Relaxed structures from a DFT study of these cases:
- bis(tert-butylimido)bis(dimethylamido)molybdenum adsorbed on a full inhibitor layer of acetylacetone (enol) (bound by Hacac + OH* → C5H7O2* + H2O; 3.6 per nm²) on amorphous Al2O3 with 7.2 OH per nm²
- the reaction O-H* + Mo(NtBu)2(NMe2)2 → O-Mo(NtBu)2(NMe2)* + HNMe2 (Mo(NtBu)2(NMe2)2 = bis(tert-butylimido)bis(dimethylamido)molybdenum) at a full inhibitor layer of acetylacetone (enol) (bound by Hacac + OH* → C5H7O2* + H2O; 3.6 per nm²) on amorphous Al2O3 with 7.2 OH per nm²
- the reaction [C5H7O2]* + Mo(NtBu)2(NMe2)2 → NMe2* + [C5H7O2]Mo(NtBu)2(NMe2) (Mo(NtBu)2(NMe2)2 = bis(tert-butylimido)bis(dimethylamido)molybdenum) at a full inhibitor layer of acetylacetone (enol) (bound by Hacac + OH* → C5H7O2* + H2O; 3.6 per nm²) on amorphous Al2O3 with 7.2 OH per nm²
- bis(tert-butylimido)bis(dimethylamido)molybdenum adsorbed on a full inhibitor layer of acetylacetone (enol) (bound by Hacac + OH* → C5H7O2* + H2O; 3.6 per nm²), less one molecule per cell, on amorphous Al2O3 with 7.2 OH per nm²
- the reaction O-H* + Mo(NtBu)2(NMe2)2 → O-Mo(NtBu)2(NMe2)* + HNMe2 (Mo(NtBu)2(NMe2)2 = bis(tert-butylimido)bis(dimethylamido)molybdenum) at a full inhibitor layer of acetylacetone (enol) (bound by Hacac + OH* → C5H7O2* + H2O; 3.6 per nm²), less one molecule per cell, on amorphous Al2O3 with 7.2 OH per nm²
- the reaction [C5H7O2]* + Mo(NtBu)2(NMe2)2 → NMe2* + [C5H7O2]Mo(NtBu)2(NMe2)* (Mo(NtBu)2(NMe2)2 = bis(tert-butylimido)bis(dimethylamido)molybdenum) at a full inhibitor layer of acetylacetone (enol) (bound by Hacac + OH* → C5H7O2* + H2O; 3.6 per nm²), less one molecule per cell, on amorphous Al2O3 with 7.2 OH per nm²

They can include metastable forms and reference structures, such as a clean host or a free molecule. Learned potentials proposed many of the starting structures, and made any amorphous part.

A slab (Al36C32H68MoN4O65), relaxed in r2SCAN+rVV10 with the first 52 atoms held:
206
Lattice="10.3634 0 0 -0.0736 10.699 0 0 0 35" pbc="T T F"
H 0.559 4.656 6
H 9.607 0.713 6.199
H 5.632 10.403 6.731
O 0.467 5.129 6.829
O 9.748 10.666 6.761
H 9.216 6.821 7.071
O 5.081 10.394 7.52
H 5.85 3.325 7.611
H 1.074 0.032 7.696
O 8.667 6.339 7.703
O 9.895 2.857 7.856
O 7.309 9.059 7.923
O 7.394 1.112 8.008
O 5.21 2.731 8.013
O 2.407 3.369 8.13
Al 9.449 4.684 8.081
Al 1.776 5.05 8.104
O 2.843 6.349 8.106
Al 8.641 10.293 8.097
O 1.708 0.529 8.281
Al 1.059 2.227 8.485
Al 5.694 1.061 8.626
O 7.882 4.029 8.639
O 9.609 8.793 8.656
Al 8.473 2.212 8.85
Al 5.698 9.097 8.78
Al 8.071 7.672 8.858
O 3.776 9.044 9.201
Al 3.864 3.176 9.336
O 0.419 4.942 9.326
O 9.387 0.712 9.424
Al 3.141 7.388 9.432
O 4.031 1.361 9.509
O 6.329 7.542 9.528
Al 2.936 10.63 9.5
O 5.972 10.427 9.972
Al 6.879 4.149 10.114
O 0.801 2.328 10.245
O 5.134 4.168 10.174
Al 10.305 8.272 10.16
O 1.593 7.613 10.329
O 9.011 7.104 10.36
O 7.605 2.534 10.503
O 2.728 4.054 10.619
Al 0.226 0.58 10.739
O 4.096 6.629 10.674
Al 0.954 4.024 10.781
O 1.936 10.629 10.955
O 7.274 5.504 11.122
Al 5.875 6.843 11.183
O 9.971 9.604 11.252
Al 4.009 4.947 11.604
Al 5.917 10.138 11.647
Al 8.909 5.915 11.757
O 10.034 4.534 11.956
Al 8.062 1.841 12.092
Al 1.976 7.241 12.068
O 9.753 1.294 12.199
O 6.392 8.463 12.22
O 6.879 0.625 12.546
O 4.382 10.479 12.503
O 2.454 5.621 12.553
O 5.234 5.974 12.602
O 0.231 7.377 12.624
O 4.575 3.537 12.706
Al 2.535 10.351 12.661
Al 10.019 9.105 12.879
O 2.77 8.496 13.031
O 2.319 1.347 13.333
O 7.776 3.131 13.3
O 0.879 10.137 13.541
Al 3.495 2.56 13.717
O 8.591 5.855 13.685
Al 0.298 1.13 13.759
Al 6.056 3.312 13.757
Al 7.071 8.507 13.91
Al 5.257 0.178 14.042
Al 9.437 4.189 14.024
O 8.817 8.487 13.964
O 0.252 2.846 14.285
Al 2.232 5.274 14.277
Al 5.151 6.113 14.291
O 5.054 1.871 14.42
Al 9.995 6.967 14.402
H 1.139 3.179 14.591
O 0.534 5.447 14.634
O 9.36 0.523 14.797
O 2.71 3.699 14.755
O 3.495 6.506 14.809
O 6.584 10.031 14.754
O 6.03 4.691 14.862
O 6.45 7.173 14.872
Al 2.913 8.215 14.895
H 0.835 8.991 14.912
O 3.853 9.861 14.986
O 1.076 8.054 15.086
Al 7.527 5.679 15.415
Al 7.918 0.326 15.594
O 8.566 4.224 15.716
H 3.913 10.025 15.941
H 1.059 0.452 16.125
O 9.001 6.933 16.057
H 2.436 1.602 16.175
O 7.137 1.884 16.259
H 4.412 3.054 16.352
C 1.628 1.141 16.747
O 3.17 8.311 16.799
H 10.092 9.336 16.816
C 6.002 1.758 16.929
H 2.621 5.613 17.024
H 4.359 5.863 17.035
O 9.831 2.043 17.091
C 5.138 2.943 17.16
H 5.714 3.86 17.199
O 6.873 5.694 17.185
C 9.166 7.467 17.239
O 7.657 10.177 17.196
C 0.728 2.204 17.274
Al 8.561 3.304 17.264
H 0.85 8.095 17.325
C 5.624 0.541 17.462
C 10.215 8.487 17.491
H 2.087 0.574 17.562
C 3.444 6.047 17.596
C 3.235 7.521 17.82
C 6.501 10.255 17.754
H 4.673 0.471 17.974
C 1.265 3.275 17.99
H 4.579 2.799 18.082
H 2.326 3.265 18.196
O 9.611 4.453 18.241
C 7.273 6.274 18.246
C 8.366 7.127 18.305
H 5.819 8.368 18.37
C 0.47 4.276 18.549
H 3.505 5.52 18.546
H 10.128 8.845 18.513
O 7.601 2.858 18.705
C 6.178 9.294 18.828
H 9.097 0.288 18.984
O 2.927 10.295 19.032
C 3.107 7.927 19.141
H 0.483 0.246 19.239
H 1.042 6.23 19.201
H 5.519 5.67 19.286
H 8.594 7.58 19.258
H 7.069 9.081 19.407
C 6.531 5.999 19.502
H 5.39 9.679 19.466
C 0.984 5.211 19.593
C 9.88 0.42 19.728
H 5.66 3.632 19.709
C 2.898 9.236 19.676
H 5.112 1.297 19.822
H 3.16 7.133 19.874
H 3.673 2.329 20.03
H 1.959 4.918 19.978
H 7.077 5.207 20.027
H 6.508 6.871 20.155
N 9.843 1.744 20.305
H 0.253 5.216 20.404
H 1.561 1.76 20.464
C 4.645 2.046 20.453
H 9.671 10.339 20.502
Mo 8.017 2.446 20.579
N 5.542 3.19 20.615
C 0.678 2.012 21.063
C 2.616 9.316 21.166
N 7.355 0.977 21.344
H 0.73 3.059 21.346
H 3.991 4.517 21.254
H 1.537 9.43 21.307
H 4.468 1.596 21.428
C 4.972 4.133 21.571
H 8.961 6.299 21.622
H 7.707 9.004 21.6
H 3.088 10.208 21.578
H 5.643 4.974 21.731
H 2.94 8.431 21.714
H 5.963 9.325 21.686
N 8.404 3.698 21.76
H 0.728 1.405 21.984
C 6.91 9.419 22.221
H 7.33 6.208 22.298
H 4.833 3.62 22.524
C 8.384 6.031 22.51
C 7.275 0.19 22.554
H 0.422 4.771 22.609
H 9.342 10.561 22.694
C 8.631 4.565 22.893
H 5.176 0.524 23.021
H 6.848 8.827 23.138
C 8.61 0.266 23.311
H 8.677 6.694 23.328
C 10.085 4.419 23.368
C 6.154 0.714 23.465
H 8.852 1.304 23.541
H 6.265 1.787 23.619
H 10.313 3.378 23.597
H 6.664 4.226 23.753
C 7.709 4.183 24.058
H 8.49 10.392 24.241
H 10.232 5.018 24.269
H 6.185 0.214 24.436
H 7.928 3.173 24.404
H 7.854 4.874 24.892

A slab (Al36C30H61MoN3O65), relaxed in r2SCAN+rVV10 with the first 52 atoms held:
196
Lattice="10.3634 0 0 -0.0736 10.699 0 0 0 35" pbc="T T F"
H 0.559 4.656 6
H 9.607 0.713 6.199
H 5.632 10.403 6.731
O 0.467 5.129 6.829
O 9.748 10.666 6.761
H 9.216 6.821 7.071
O 5.081 10.394 7.52
H 5.85 3.325 7.611
H 1.074 0.032 7.696
O 8.667 6.339 7.703
O 9.895 2.857 7.856
O 7.309 9.059 7.923
O 7.394 1.112 8.008
O 5.21 2.731 8.013
O 2.407 3.369 8.13
Al 9.449 4.684 8.081
Al 1.776 5.05 8.104
O 2.843 6.349 8.106
Al 8.641 10.293 8.097
O 1.708 0.529 8.281
Al 1.059 2.227 8.485
Al 5.694 1.061 8.626
O 7.882 4.029 8.639
O 9.609 8.793 8.656
Al 8.473 2.212 8.85
Al 5.698 9.097 8.78
Al 8.071 7.672 8.858
O 3.776 9.044 9.201
Al 3.864 3.176 9.336
O 0.419 4.942 9.326
O 9.387 0.712 9.424
Al 3.141 7.388 9.432
O 4.031 1.361 9.509
O 6.329 7.542 9.528
Al 2.936 10.63 9.5
O 5.972 10.427 9.972
Al 6.879 4.149 10.114
O 0.801 2.328 10.245
O 5.134 4.168 10.174
Al 10.305 8.272 10.16
O 1.593 7.613 10.329
O 9.011 7.104 10.36
O 7.605 2.534 10.503
O 2.728 4.054 10.619
Al 0.226 0.58 10.739
O 4.096 6.629 10.674
Al 0.954 4.024 10.781
O 1.936 10.629 10.955
O 7.274 5.504 11.122
Al 5.875 6.843 11.183
O 9.971 9.604 11.252
Al 4.009 4.947 11.604
Al 5.917 10.141 11.648
Al 8.902 5.929 11.755
O 10.032 4.54 11.966
Al 8.065 1.843 12.094
Al 1.975 7.249 12.075
O 9.761 1.31 12.181
O 6.402 8.461 12.205
O 2.449 5.621 12.549
O 4.388 10.481 12.514
O 6.869 0.637 12.555
O 5.23 5.968 12.595
O 0.235 7.394 12.637
O 4.567 3.528 12.727
Al 2.545 10.351 12.66
Al 10.012 9.12 12.887
O 2.776 8.496 13.044
O 7.787 3.14 13.293
O 2.332 1.347 13.363
O 0.895 10.142 13.515
Al 0.322 1.142 13.732
O 8.591 5.872 13.662
Al 3.502 2.565 13.772
Al 6.061 3.28 13.765
Al 9.469 4.215 13.942
Al 7.066 8.484 13.898
Al 5.28 0.182 14.049
O 8.818 8.483 13.986
O 0.263 2.863 14.257
Al 2.235 5.28 14.275
Al 5.142 6.093 14.283
Al 9.988 6.991 14.423
O 5.055 1.866 14.464
H 1.149 3.189 14.585
O 0.542 5.479 14.626
O 9.375 0.506 14.715
O 6.589 9.995 14.746
O 2.687 3.706 14.783
O 6.042 4.672 14.839
O 3.49 6.508 14.801
O 6.44 7.154 14.843
Al 2.914 8.221 14.908
H 0.833 9.036 14.909
O 3.886 9.852 15.005
O 1.061 8.105 15.126
Al 7.514 5.67 15.387
Al 7.985 0.219 15.565
O 8.66 4.274 15.686
H 2.014 0.696 15.898
H 3.989 9.97 15.964
O 8.953 6.868 16.094
O 7.164 1.708 16.226
H 0.549 10.477 16.473
C 1.429 0.434 16.792
O 3.214 8.299 16.813
H 4.36 2.584 16.89
H 5.74 3.678 16.948
H 4.449 5.881 16.932
O 10.032 1.982 16.965
C 6.217 1.602 17.098
H 2.726 5.572 17.052
O 6.706 5.702 17.089
O 7.892 9.98 17.113
Al 9.173 3.535 17.175
C 0.862 1.691 17.333
H 1.012 7.124 17.266
C 5.333 2.763 17.361
C 9.28 6.933 17.362
H 0.173 8.643 17.417
H 2.039 10.649 17.491
C 3.578 6.031 17.561
C 5.988 0.415 17.797
C 3.345 7.495 17.816
C 0.172 7.607 17.752
C 6.8 10.044 17.807
O 0.217 4.385 17.951
H 6.199 8.068 17.971
C 1.61 2.501 18.193
C 7.229 5.883 18.228
H 5.121 0.357 18.442
H 5.17 2.852 18.436
C 8.511 6.41 18.379
C 1.187 3.776 18.543
H 3.749 5.5 18.49
H 2.512 2.092 18.625
O 8.128 3.303 18.555
C 6.484 8.874 18.654
H 0.303 7.572 18.831
C 3.25 7.875 19.15
H 7.364 8.543 19.203
O 3.111 10.254 19.163
H 5.85 4.691 19.328
H 5.649 9.064 19.319
C 6.39 5.63 19.437
H 8.912 6.48 19.376
H 9.875 10.385 19.387
H 1.802 5.574 19.504
H 5.657 6.437 19.534
H 8.262 0.12 19.705
C 1.775 4.504 19.699
C 3.029 9.158 19.738
H 3.307 7.058 19.86
H 2.755 4.126 19.983
C 9.259 0.088 20.142
H 4.312 1.78 20.291
H 7 5.597 20.338
Mo 8.384 2.87 20.387
H 1.074 4.347 20.525
H 1.357 0.967 20.553
N 9.67 1.414 20.557
H 5.717 10.563 20.866
H 9.168 10.09 20.996
N 6.872 2.291 21.073
C 0.593 1.39 21.218
H 4.442 3.309 21.201
H 0.149 6.435 21.238
C 2.647 9.136 21.21
C 4.461 2.22 21.279
N 9.124 4.168 21.331
H 1.577 8.917 21.295
H 8.82 6.931 21.429
H 0.897 2.393 21.505
H 2.83 10.112 21.655
H 3.181 8.363 21.765
C 5.898 0.247 21.881
C 5.8 1.777 21.88
H 3.629 1.904 21.915
C 9.673 6.474 21.935
H 0.553 0.764 22.122
H 6.794 10.635 22.274
C 9.316 5.07 22.443
H 5.037 10.512 22.502
H 1.043 4.515 22.727
H 7.193 5.434 22.702
H 9.949 7.118 22.773
C 5.903 2.291 23.317
H 5.787 3.375 23.344
C 0.111 4.531 23.296
C 8.057 5.15 23.307
H 10.253 3.516 23.63
H 6.873 2.033 23.744
H 7.852 4.183 23.761
H 5.12 1.844 23.935
H 8.185 5.892 24.099
H 0.259 5.166 24.172

A slab (Al36C27H62MoN4O64), relaxed in r2SCAN+rVV10 with the first 52 atoms held:
194
Lattice="10.3634 0 0 -0.0736 10.699 0 0 0 32.5" pbc="T T F"
H 0.559 4.656 6
H 9.607 0.713 6.199
H 5.632 10.403 6.731
O 0.467 5.129 6.829
O 9.748 10.666 6.761
H 9.216 6.821 7.071
O 5.081 10.394 7.52
H 5.85 3.325 7.611
H 1.074 0.032 7.696
O 8.667 6.339 7.703
O 9.895 2.857 7.856
O 7.309 9.059 7.923
O 7.394 1.112 8.008
O 5.21 2.731 8.013
O 2.407 3.369 8.13
Al 9.449 4.684 8.081
Al 1.776 5.05 8.104
O 2.843 6.349 8.106
Al 8.641 10.293 8.097
O 1.708 0.529 8.281
Al 1.059 2.227 8.485
Al 5.694 1.061 8.626
O 7.882 4.029 8.639
O 9.609 8.793 8.656
Al 8.473 2.212 8.85
Al 5.698 9.097 8.78
Al 8.071 7.672 8.858
O 3.776 9.044 9.201
Al 3.864 3.176 9.336
O 0.419 4.942 9.326
O 9.387 0.712 9.424
Al 3.141 7.388 9.432
O 4.031 1.361 9.509
O 6.329 7.542 9.528
Al 2.936 10.63 9.5
O 5.972 10.427 9.972
Al 6.879 4.149 10.114
O 0.801 2.328 10.245
O 5.134 4.168 10.174
Al 10.305 8.272 10.16
O 1.593 7.613 10.329
O 9.011 7.104 10.36
O 7.605 2.534 10.503
O 2.728 4.054 10.619
Al 0.226 0.58 10.739
O 4.096 6.629 10.674
Al 0.954 4.024 10.781
O 1.936 10.629 10.955
O 7.274 5.504 11.122
Al 5.875 6.843 11.183
O 9.971 9.604 11.252
Al 4.009 4.947 11.604
Al 5.906 10.103 11.633
Al 8.886 5.952 11.721
O 10.017 4.563 11.91
Al 8.026 1.831 12.084
Al 1.996 7.26 12.063
O 9.711 1.261 12.227
O 6.43 8.439 12.203
O 4.394 10.493 12.469
O 6.83 0.623 12.554
O 2.503 5.654 12.556
O 5.229 6 12.634
O 0.255 7.386 12.595
O 4.559 3.542 12.727
Al 2.555 10.405 12.676
Al 10.098 9.094 12.894
O 2.705 8.55 13.046
O 7.732 3.166 13.192
O 2.352 1.37 13.381
O 8.601 5.909 13.588
O 0.838 10.218 13.584
Al 0.316 1.185 13.771
Al 3.526 2.574 13.807
Al 6.056 3.298 13.756
Al 9.562 4.297 13.77
Al 7.125 8.433 13.894
Al 5.419 0.223 13.97
O 0.346 2.943 14.043
O 8.88 8.504 14.01
Al 2.301 5.328 14.282
Al 5.164 6.127 14.342
Al 9.992 6.964 14.367
O 5.086 1.88 14.463
H 1.187 3.24 14.493
O 0.579 5.469 14.468
O 6.726 9.969 14.681
O 2.735 3.753 14.804
O 6.033 4.659 14.878
O 3.502 6.594 14.887
O 6.542 7.108 14.89
Al 2.868 8.355 14.898
O 4.064 9.867 14.88
O 9.356 0.995 15.079
O 0.976 8.03 15.112
O 8.741 4.125 15.448
Al 7.563 5.546 15.388
H 0.623 8.805 15.57
Al 7.926 0.068 15.807
H 4.15 9.971 15.84
O 7.348 1.791 16.013
Al 9.064 2.528 16.103
O 9.136 6.591 16.098
H 6.65 1.992 16.638
O 0.528 2.447 16.61
H 2.999 1.903 16.75
H 1.358 6.632 16.702
O 2.913 8.785 16.656
H 1.015 4.916 16.846
O 9.049 9.798 16.836
H 2.287 0.296 16.968
O 6.895 5.557 17.18
C 9.7 6.093 17.177
O 6.517 10.401 17.194
C 0.804 5.902 17.277
H 2.478 8.198 17.271
C 2.408 1.287 17.429
H 3.396 6.433 17.471
C 1.051 1.874 17.618
H 2.987 4.071 17.607
H 0.54 8.426 17.85
H 4.725 4.14 17.853
O 8.691 2.553 17.981
C 8.952 9.255 17.998
C 7.578 5.494 18.245
C 6.569 9.692 18.24
C 8.961 5.687 18.268
H 1.119 5.885 18.321
H 4.905 6.693 18.299
H 4.487 9.323 18.313
H 2.932 1.135 18.373
C 3.761 4.115 18.383
C 3.835 6.51 18.467
C 10.249 8.842 18.613
C 7.761 9.106 18.695
C 0.363 1.725 18.832
C 9.383 2.074 18.945
H 3.702 3.213 18.989
H 3.415 7.373 18.985
C 5.297 9.559 19.01
H 0.377 9.745 18.987
N 3.595 5.293 19.213
H 9.507 5.411 19.159
H 6.35 4.199 19.408
H 10.118 8.136 19.43
C 6.874 5.151 19.519
H 5.063 10.525 19.466
H 7.768 8.57 19.635
H 0.872 1.286 19.679
H 6.11 5.896 19.748
H 5.357 8.801 19.789
H 7.942 1.006 20.065
C 8.639 1.835 20.225
H 7.572 5.095 20.354
H 5.405 2.081 20.543
H 8.043 2.712 20.48
H 3.902 1.231 20.941
H 9.3 1.583 21.052
H 9.84 4.262 21.103
Mo 3.173 5.284 21.123
H 9.943 6.675 21.284
C 4.824 1.643 21.358
H 0.938 3.299 21.351
N 1.224 5.373 21.483
H 6.331 7.771 21.636
C 0.41 4.194 21.68
H 1.123 7.46 21.678
H 5.4 0.828 21.801
N 3.768 3.761 21.754
H 4.313 9.335 21.77
C 0.513 6.575 21.86
N 3.864 6.723 21.866
H 6.404 3.719 22.226
C 4.496 2.71 22.408
C 6.077 7.38 22.623
H 0.132 4.068 22.739
H 6.397 6.337 22.672
C 4.117 8.944 22.768
H 0.231 6.559 22.925
C 4.568 7.482 22.868
C 5.796 3.256 23.007
H 3.046 9.025 22.964
H 2.69 1.722 23.081
H 6.627 7.952 23.374
C 3.616 2.109 23.508
H 6.373 2.45 23.468
H 4.649 9.561 23.497
H 5.58 4.009 23.765
H 4.136 1.289 24.009
H 3.364 2.871 24.248
H 4.536 5.894 24.343
C 4.223 6.935 24.258
H 3.145 6.981 24.421
H 4.721 7.518 25.038

A slab (Al36C27H62MoN4O64), relaxed in r2SCAN+rVV10 with the first 52 atoms held:
194
Lattice="10.3634 0 0 -0.0736 10.699 0 0 0 32.5" pbc="T T F"
H 0.559 4.656 6
H 9.607 0.713 6.199
H 5.632 10.403 6.731
O 0.467 5.129 6.829
O 9.748 10.666 6.761
H 9.216 6.821 7.071
O 5.081 10.394 7.52
H 5.85 3.325 7.611
H 1.074 0.032 7.696
O 8.667 6.339 7.703
O 9.895 2.857 7.856
O 7.309 9.059 7.923
O 7.394 1.112 8.008
O 5.21 2.731 8.013
O 2.407 3.369 8.13
Al 9.449 4.684 8.081
Al 1.776 5.05 8.104
O 2.843 6.349 8.106
Al 8.641 10.293 8.097
O 1.708 0.529 8.281
Al 1.059 2.227 8.485
Al 5.694 1.061 8.626
O 7.882 4.029 8.639
O 9.609 8.793 8.656
Al 8.473 2.212 8.85
Al 5.698 9.097 8.78
Al 8.071 7.672 8.858
O 3.776 9.044 9.201
Al 3.864 3.176 9.336
O 0.419 4.942 9.326
O 9.387 0.712 9.424
Al 3.141 7.388 9.432
O 4.031 1.361 9.509
O 6.329 7.542 9.528
Al 2.936 10.63 9.5
O 5.972 10.427 9.972
Al 6.879 4.149 10.114
O 0.801 2.328 10.245
O 5.134 4.168 10.174
Al 10.305 8.272 10.16
O 1.593 7.613 10.329
O 9.011 7.104 10.36
O 7.605 2.534 10.503
O 2.728 4.054 10.619
Al 0.226 0.58 10.739
O 4.096 6.629 10.674
Al 0.954 4.024 10.781
O 1.936 10.629 10.955
O 7.274 5.504 11.122
Al 5.875 6.843 11.183
O 9.971 9.604 11.252
Al 4.009 4.947 11.604
Al 5.909 10.104 11.634
Al 8.885 5.955 11.723
O 10.019 4.571 11.915
Al 8.026 1.83 12.085
Al 1.991 7.254 12.061
O 9.71 1.264 12.225
O 6.429 8.44 12.204
O 4.398 10.487 12.472
O 6.838 0.615 12.565
O 2.498 5.648 12.556
O 5.231 5.994 12.626
O 0.253 7.39 12.604
O 4.559 3.541 12.724
Al 2.556 10.403 12.684
Al 10.1 9.101 12.895
O 2.705 8.539 13.043
O 7.73 3.165 13.191
O 2.35 1.379 13.369
O 8.604 5.917 13.596
O 0.841 10.227 13.576
Al 0.322 1.194 13.763
Al 3.525 2.577 13.802
Al 6.056 3.298 13.751
Al 9.571 4.307 13.777
Al 7.12 8.44 13.894
Al 5.409 0.226 13.979
O 0.352 2.953 14.033
O 8.874 8.522 14.012
Al 2.304 5.326 14.286
Al 5.167 6.119 14.331
Al 9.996 6.98 14.38
O 5.084 1.885 14.466
H 1.191 3.243 14.491
O 0.583 5.482 14.483
O 6.7 9.963 14.709
O 2.735 3.75 14.806
O 6.039 4.659 14.869
O 3.512 6.582 14.871
O 6.534 7.113 14.881
Al 2.851 8.329 14.892
O 3.978 9.921 14.869
O 9.358 1.003 15.073
O 0.974 8.071 15.113
O 8.74 4.13 15.45
Al 7.567 5.554 15.375
H 0.597 8.807 15.614
Al 7.95 0.047 15.809
H 3.96 10.079 15.824
O 7.352 1.767 16.027
Al 9.057 2.53 16.106
O 9.127 6.618 16.1
O 0.523 2.475 16.593
H 6.654 1.965 16.654
O 2.925 8.592 16.692
H 3.024 2.115 16.753
H 1.028 5.098 16.787
O 9.146 9.781 16.792
H 1.362 6.827 16.895
H 2.386 0.478 17.003
H 3.764 8.289 17.046
O 6.881 5.574 17.15
C 9.68 6.166 17.205
C 0.784 6.018 17.334
O 6.619 10.358 17.26
C 2.472 1.479 17.448
C 1.086 2.004 17.628
H 2.896 4.564 17.638
H 4.636 4.742 17.818
H 0.869 8.785 17.814
O 8.699 2.55 17.986
C 9.153 9.358 18.005
C 7.551 5.49 18.222
C 8.923 5.74 18.28
H 3.003 1.376 18.394
C 3.714 4.503 18.362
H 1.053 5.872 18.381
C 6.788 9.807 18.388
H 2.921 7.182 18.495
H 4.67 6.939 18.596
C 0.122 8.993 18.579
H 3.768 3.48 18.729
H 4.693 9.575 18.746
C 8.018 9.292 18.809
C 0.426 1.9 18.861
C 9.429 2.169 18.967
C 3.72 6.803 19.138
H 0.48 9.858 19.15
H 9.455 5.478 19.185
H 6.485 4.008 19.289
H 0.04 8.153 19.268
C 5.603 9.797 19.307
C 6.84 5.029 19.452
N 3.524 5.408 19.482
H 5.553 0.102 19.726
H 0.973 1.556 19.728
H 5.956 5.634 19.653
H 8.108 8.874 19.803
H 3.752 7.419 20.041
H 7.891 1.272 20.117
H 5.72 9.094 20.131
C 8.716 1.97 20.272
H 7.491 5.051 20.323
H 3.278 0.724 20.619
H 8.283 2.913 20.61
H 5.432 2.11 20.837
H 9.376 1.579 21.045
Mo 3.021 4.979 21.319
H 10.214 7.127 21.404
N 3.155 3.238 21.541
H 9.51 4.837 21.516
H 1.566 7.544 21.542
C 3.122 0.828 21.694
N 1.14 5.487 21.669
H 6.374 7.07 21.707
H 0.346 3.56 21.804
H 2.047 0.837 21.887
C 5.267 2.121 21.917
C 0.791 6.87 21.914
C 0.077 4.585 22.048
C 3.764 2.116 22.218
H 3.48 10.656 22.194
H 5.723 3.029 22.317
H 4.43 8.552 22.298
H 5.759 1.25 22.358
N 4.048 5.93 22.384
H 6.697 5.608 22.649
C 6.341 6.638 22.71
H 0.65 7.072 22.988
H 10.218 4.646 23.126
C 4.908 6.672 23.257
C 4.412 8.125 23.303
H 7.013 7.204 23.359
C 3.525 2.235 23.725
H 3.388 8.165 23.676
H 2.454 2.238 23.938
H 5.047 8.734 23.952
H 3.95 3.168 24.098
H 3.984 1.396 24.256
H 5.266 5.044 24.64
C 4.877 6.063 24.663
H 3.853 6.032 25.038
H 5.488 6.651 25.352
